Relaxed surfaces of InTi3N2 (P63/mmc)

Miller indices refer to the conventional cell with roughly a = 3.1 Å, c = 18.8 Å. A slab's termination, or an adsorbate's site, needn't be the most stable one. Unless it was free, the lattice is the bulk crystal's, which may come from another functional.

A (10-10) slab with C added as an adsorbate (1 C, 16 In, 32 N and 48 Ti atoms), relaxed in RPBE with the first 48 atoms held:
97
Lattice="6.1889 0 0 0 19.041 0 0 0 28.0993" pbc="T T F"
In 0 4.76 5.963
In 3.094 4.76 5.963
Ti 1.547 2.273 7.198
Ti 4.642 2.273 7.198
Ti 1.547 7.247 7.198
Ti 4.642 7.247 7.198
N 0 1.127 7.844
N 3.094 1.127 7.844
N 0 8.394 7.844
N 3.094 8.394 7.844
In 1.547 4.76 8.727
In 4.642 4.76 8.727
Ti 1.547 0.047 8.913
Ti 4.642 0.047 8.913
Ti 1.547 9.474 8.913
Ti 4.642 9.474 8.913
Ti 0 2.315 9.673
Ti 3.094 2.315 9.673
Ti 0 7.206 9.673
Ti 3.094 7.206 9.673
N 0 10.778 9.673
N 3.094 10.778 9.673
N 0 17.784 9.673
N 3.094 17.784 9.673
N 1.547 1.257 10.566
N 4.642 1.257 10.566
N 1.547 8.263 10.566
N 4.642 8.263 10.566
Ti 1.547 11.835 10.566
Ti 4.642 11.835 10.566
Ti 1.547 16.726 10.566
Ti 4.642 16.726 10.566
Ti 0 0 11.46
Ti 3.094 0 11.46
In 0 4.76 11.46
In 3.094 4.76 11.46
Ti 0 9.52 11.46
Ti 3.094 9.52 11.46
In 0 14.281 11.46
In 3.094 14.281 11.46
Ti 1.547 2.315 12.353
Ti 4.642 2.315 12.353
Ti 1.547 7.206 12.353
Ti 4.642 7.206 12.353
N 1.547 10.778 12.353
N 4.642 10.778 12.353
N 1.547 17.784 12.353
N 4.642 17.784 12.353
N -0.001 1.257 13.253
N 3.095 1.257 13.253
N 0 8.269 13.255
N 3.094 8.269 13.255
Ti 3.097 11.842 13.252
Ti 6.187 11.842 13.252
Ti 3.095 16.719 13.259
Ti 6.188 16.719 13.259
Ti 1.547 9.559 14.102
Ti 4.642 9.564 14.106
In 1.547 14.286 14.141
Ti 1.547 19.012 14.088
Ti 4.642 19.006 14.09
In 4.642 14.276 14.162
In 1.547 4.76 14.448
In 4.642 4.761 14.446
Ti 3.096 2.219 15.048
Ti 6.188 2.219 15.048
Ti 0.001 7.303 15.043
Ti 3.094 7.303 15.043
N 3.104 10.801 15.008
N 6.179 10.801 15.008
N 3.096 17.775 14.997
N 6.187 17.775 14.997
N 1.547 1.259 15.919
N 4.642 1.261 15.922
N 1.547 8.256 15.919
N 4.642 8.265 15.921
Ti 1.547 11.88 15.877
Ti 4.642 11.879 15.935
Ti 1.547 16.665 15.92
Ti 4.642 16.652 15.932
Ti 3.108 9.622 16.675
Ti 6.176 9.622 16.675
Ti 3.096 18.954 16.662
Ti 6.188 18.954 16.662
In 0.026 14.256 16.919
In 3.068 14.256 16.919
N 1.547 10.676 17.613
N 4.642 10.668 17.735
N 1.547 17.907 17.721
N 4.642 17.91 17.731
Ti 3.099 16.787 18.384
Ti 6.185 16.787 18.384
Ti 0.128 11.798 18.573
Ti 2.966 11.798 18.573
In 4.642 14.344 19.584
C 1.547 12.327 19.837
In 1.547 14.563 19.833

A (10-10) slab (6 In, 12 N and 18 Ti atoms), relaxed in r2SCAN with the first 20 atoms held:
36
Lattice="3.0545 0 0 0 18.8239 0 0 0 25.2811" pbc="T T F"
Ti 0 2.306 10.877
Ti 0 7.106 10.877
N 0 10.652 10.877
N 0 17.584 10.877
N 1.527 1.24 11.759
N 1.527 8.172 11.759
Ti 1.527 11.718 11.759
Ti 1.527 16.518 11.759
Ti 0 0 12.641
In 0 4.706 12.641
Ti 0 9.412 12.641
In 0 14.118 12.641
Ti 1.527 2.306 13.522
Ti 1.527 7.106 13.522
N 1.527 10.652 13.522
N 1.527 17.584 13.522
N 0 1.24 14.404
N 0 8.172 14.404
Ti 0 11.718 14.404
Ti 0 16.518 14.404
In 0 4.706 7.287
Ti 1.527 2.267 8.434
Ti 1.527 7.145 8.434
N 0 1.125 9.074
N 0 8.287 9.074
In 1.527 4.706 9.997
Ti 1.527 0.044 10.126
Ti 1.527 9.368 10.126
Ti 1.527 9.456 15.155
Ti 1.527 18.78 15.155
In 1.527 14.118 15.284
N 0 10.537 16.207
N 0 17.699 16.207
Ti 1.527 11.679 16.848
Ti 1.527 16.557 16.848
In 0 14.118 17.995

A (10-10) slab with O added as an adsorbate (12 In, 24 N, 1 O and 36 Ti atoms), relaxed in r2SCAN with the first 56 atoms held:
73
Lattice="6.109 0 0 0 18.8239 0 0 0 25.2811" pbc="T T F"
In 0 4.706 6.037
In 3.054 4.706 6.037
Ti 1.527 2.267 7.184
Ti 4.582 2.267 7.184
Ti 1.527 7.145 7.184
Ti 4.582 7.145 7.184
N 0 1.125 7.824
N 3.054 1.125 7.824
N 0 8.287 7.824
N 3.054 8.287 7.824
In 1.527 4.706 8.747
In 4.582 4.706 8.747
Ti 1.527 0.044 8.876
Ti 4.582 0.044 8.876
Ti 1.527 9.368 8.876
Ti 4.582 9.368 8.876
Ti 0 2.306 9.627
Ti 3.054 2.306 9.627
Ti 0 7.106 9.627
Ti 3.054 7.106 9.627
N 0 10.652 9.627
N 3.054 10.652 9.627
N 0 17.584 9.627
N 3.054 17.584 9.627
N 1.527 1.24 10.509
N 4.582 1.24 10.509
N 1.527 8.172 10.509
N 4.582 8.172 10.509
Ti 1.527 11.718 10.509
Ti 4.582 11.718 10.509
Ti 1.527 16.518 10.509
Ti 4.582 16.518 10.509
Ti 0 0 11.391
Ti 3.054 0 11.391
In 0 4.706 11.391
In 3.054 4.706 11.391
Ti 0 9.412 11.391
Ti 3.054 9.412 11.391
In 0 14.118 11.391
In 3.054 14.118 11.391
Ti 1.527 2.306 12.272
Ti 4.582 2.306 12.272
Ti 1.527 7.106 12.272
Ti 4.582 7.106 12.272
N 1.527 10.652 12.272
N 4.582 10.652 12.272
N 1.527 17.584 12.272
N 4.582 17.584 12.272
N 0 1.24 13.154
N 3.054 1.24 13.154
N 0 8.172 13.154
N 3.054 8.172 13.154
Ti 0 11.718 13.154
Ti 3.054 11.718 13.154
Ti 0 16.518 13.154
Ti 3.054 16.518 13.154
Ti 1.538 9.464 13.903
Ti 4.571 9.464 13.903
Ti 1.526 18.787 13.898
Ti 4.583 18.787 13.898
In 1.517 14.112 14.063
In 4.592 14.112 14.063
N 0 10.48 14.877
N 0 17.709 14.948
N 3.054 10.565 14.962
N 3.054 17.729 14.955
Ti 1.547 16.591 15.591
Ti 4.562 16.591 15.591
Ti 1.428 11.674 15.674
Ti 4.681 11.674 15.674
In 3.054 14.146 16.735
O 0 12.25 16.886
In 0 14.469 16.914

A (10-10) slab (12 In, 24 N and 36 Ti atoms), relaxed in r2SCAN with the first 56 atoms held:
72
Lattice="6.109 0 0 0 18.8239 0 0 0 25.2811" pbc="T T F"
In 0 4.706 6.037
In 3.054 4.706 6.037
Ti 1.527 2.267 7.184
Ti 4.582 2.267 7.184
Ti 1.527 7.145 7.184
Ti 4.582 7.145 7.184
N 0 1.125 7.824
N 3.054 1.125 7.824
N 0 8.287 7.824
N 3.054 8.287 7.824
In 1.527 4.706 8.747
In 4.582 4.706 8.747
Ti 1.527 0.044 8.876
Ti 4.582 0.044 8.876
Ti 1.527 9.368 8.876
Ti 4.582 9.368 8.876
Ti 0 2.306 9.627
Ti 3.054 2.306 9.627
Ti 0 7.106 9.627
Ti 3.054 7.106 9.627
N 0 10.652 9.627
N 3.054 10.652 9.627
N 0 17.584 9.627
N 3.054 17.584 9.627
N 1.527 1.24 10.509
N 4.582 1.24 10.509
N 1.527 8.172 10.509
N 4.582 8.172 10.509
Ti 1.527 11.718 10.509
Ti 4.582 11.718 10.509
Ti 1.527 16.518 10.509
Ti 4.582 16.518 10.509
Ti 0 0 11.391
Ti 3.054 0 11.391
In 0 4.706 11.391
In 3.054 4.706 11.391
Ti 0 9.412 11.391
Ti 3.054 9.412 11.391
In 0 14.118 11.391
In 3.054 14.118 11.391
Ti 1.527 2.306 12.272
Ti 4.582 2.306 12.272
Ti 1.527 7.106 12.272
Ti 4.582 7.106 12.272
N 1.527 10.652 12.272
N 4.582 10.652 12.272
N 1.527 17.584 12.272
N 4.582 17.584 12.272
N 0 1.24 13.154
N 3.054 1.24 13.154
N 0 8.172 13.154
N 3.054 8.172 13.154
Ti 0 11.718 13.154
Ti 3.054 11.718 13.154
Ti 0 16.518 13.154
Ti 3.054 16.518 13.154
Ti 1.527 9.457 13.906
Ti 4.582 9.457 13.906
Ti 1.528 18.78 13.904
Ti 4.581 18.78 13.904
In 1.526 14.118 14.034
In 4.583 14.118 14.034
N 0 10.538 14.959
N 3.054 10.538 14.959
N 0 17.699 14.957
N 3.054 17.7 14.957
Ti 1.527 11.677 15.599
Ti 4.582 11.677 15.599
Ti 1.527 16.559 15.598
Ti 4.582 16.559 15.598
In 0 14.12 16.746
In 3.054 14.118 16.743

A (10-10) slab (12 In, 24 N and 36 Ti atoms), relaxed in HSE06+D4 with the first 56 atoms held:
72
Lattice="6.109 0 0 0 18.8239 0 0 0 25.2811" pbc="T T F"
In 0 4.706 6.037
In 3.054 4.706 6.037
Ti 1.527 2.267 7.184
Ti 4.582 2.267 7.184
Ti 1.527 7.145 7.184
Ti 4.582 7.145 7.184
N 0 1.125 7.824
N 3.054 1.125 7.824
N 0 8.287 7.824
N 3.054 8.287 7.824
In 1.527 4.706 8.747
In 4.582 4.706 8.747
Ti 1.527 0.044 8.876
Ti 4.582 0.044 8.876
Ti 1.527 9.368 8.876
Ti 4.582 9.368 8.876
Ti 0 2.306 9.627
Ti 3.054 2.306 9.627
Ti 0 7.106 9.627
Ti 3.054 7.106 9.627
N 0 10.652 9.627
N 3.054 10.652 9.627
N 0 17.584 9.627
N 3.054 17.584 9.627
N 1.527 1.24 10.509
N 4.582 1.24 10.509
N 1.527 8.172 10.509
N 4.582 8.172 10.509
Ti 1.527 11.718 10.509
Ti 4.582 11.718 10.509
Ti 1.527 16.518 10.509
Ti 4.582 16.518 10.509
Ti 0 0 11.391
Ti 3.054 0 11.391
In 0 4.706 11.391
In 3.054 4.706 11.391
Ti 0 9.412 11.391
Ti 3.054 9.412 11.391
In 0 14.118 11.391
In 3.054 14.118 11.391
Ti 1.527 2.306 12.272
Ti 4.582 2.306 12.272
Ti 1.527 7.106 12.272
Ti 4.582 7.106 12.272
N 1.527 10.652 12.272
N 4.582 10.652 12.272
N 1.527 17.584 12.272
N 4.582 17.584 12.272
N 0 1.24 13.154
N 3.054 1.24 13.154
N 0 8.172 13.154
N 3.054 8.172 13.154
Ti 0 11.718 13.154
Ti 3.054 11.718 13.154
Ti 0 16.518 13.154
Ti 3.054 16.518 13.154
Ti 1.527 9.456 13.879
Ti 4.582 9.456 13.879
Ti 1.527 18.779 13.879
Ti 4.582 18.779 13.879
In 1.527 14.118 14
In 4.582 14.118 14
N 0 10.536 14.928
N 3.054 10.536 14.928
N 0 17.7 14.928
N 3.054 17.7 14.928
Ti 1.527 11.671 15.547
Ti 4.582 11.671 15.547
Ti 1.527 16.565 15.547
Ti 4.582 16.565 15.547
In 0 14.118 16.682
In 3.054 14.118 16.682

A (10-10) slab with O added as an adsorbate (12 In, 24 N, 1 O and 36 Ti atoms), relaxed in HSE06+D4 with the first 56 atoms held:
73
Lattice="6.109 0 0 0 18.8239 0 0 0 25.2811" pbc="T T F"
In 0 4.706 6.037
In 3.054 4.706 6.037
Ti 1.527 2.267 7.184
Ti 4.582 2.267 7.184
Ti 1.527 7.145 7.184
Ti 4.582 7.145 7.184
N 0 1.125 7.824
N 3.054 1.125 7.824
N 0 8.287 7.824
N 3.054 8.287 7.824
In 1.527 4.706 8.747
In 4.582 4.706 8.747
Ti 1.527 0.044 8.876
Ti 4.582 0.044 8.876
Ti 1.527 9.368 8.876
Ti 4.582 9.368 8.876
Ti 0 2.306 9.627
Ti 3.054 2.306 9.627
Ti 0 7.106 9.627
Ti 3.054 7.106 9.627
N 0 10.652 9.627
N 3.054 10.652 9.627
N 0 17.584 9.627
N 3.054 17.584 9.627
N 1.527 1.24 10.509
N 4.582 1.24 10.509
N 1.527 8.172 10.509
N 4.582 8.172 10.509
Ti 1.527 11.718 10.509
Ti 4.582 11.718 10.509
Ti 1.527 16.518 10.509
Ti 4.582 16.518 10.509
Ti 0 0 11.391
Ti 3.054 0 11.391
In 0 4.706 11.391
In 3.054 4.706 11.391
Ti 0 9.412 11.391
Ti 3.054 9.412 11.391
In 0 14.118 11.391
In 3.054 14.118 11.391
Ti 1.527 2.306 12.272
Ti 4.582 2.306 12.272
Ti 1.527 7.106 12.272
Ti 4.582 7.106 12.272
N 1.527 10.652 12.272
N 4.582 10.652 12.272
N 1.527 17.584 12.272
N 4.582 17.584 12.272
N 0 1.24 13.154
N 3.054 1.24 13.154
N 0 8.172 13.154
N 3.054 8.172 13.154
Ti 0 11.718 13.154
Ti 3.054 11.718 13.154
Ti 0 16.518 13.154
Ti 3.054 16.518 13.154
Ti 1.536 9.463 13.873
Ti 4.573 9.463 13.873
Ti 1.53 18.787 13.868
Ti 4.579 18.787 13.868
In 1.517 14.115 14.021
In 4.592 14.115 14.021
N 0 10.463 14.852
N 3.054 10.572 14.928
N 0 17.71 14.915
N 3.054 17.743 14.926
Ti 1.552 16.605 15.541
Ti 4.557 16.605 15.541
Ti 1.417 11.666 15.622
Ti 4.692 11.666 15.622
In 3.054 14.145 16.659
O 0 12.256 16.814
In 0 14.485 16.824
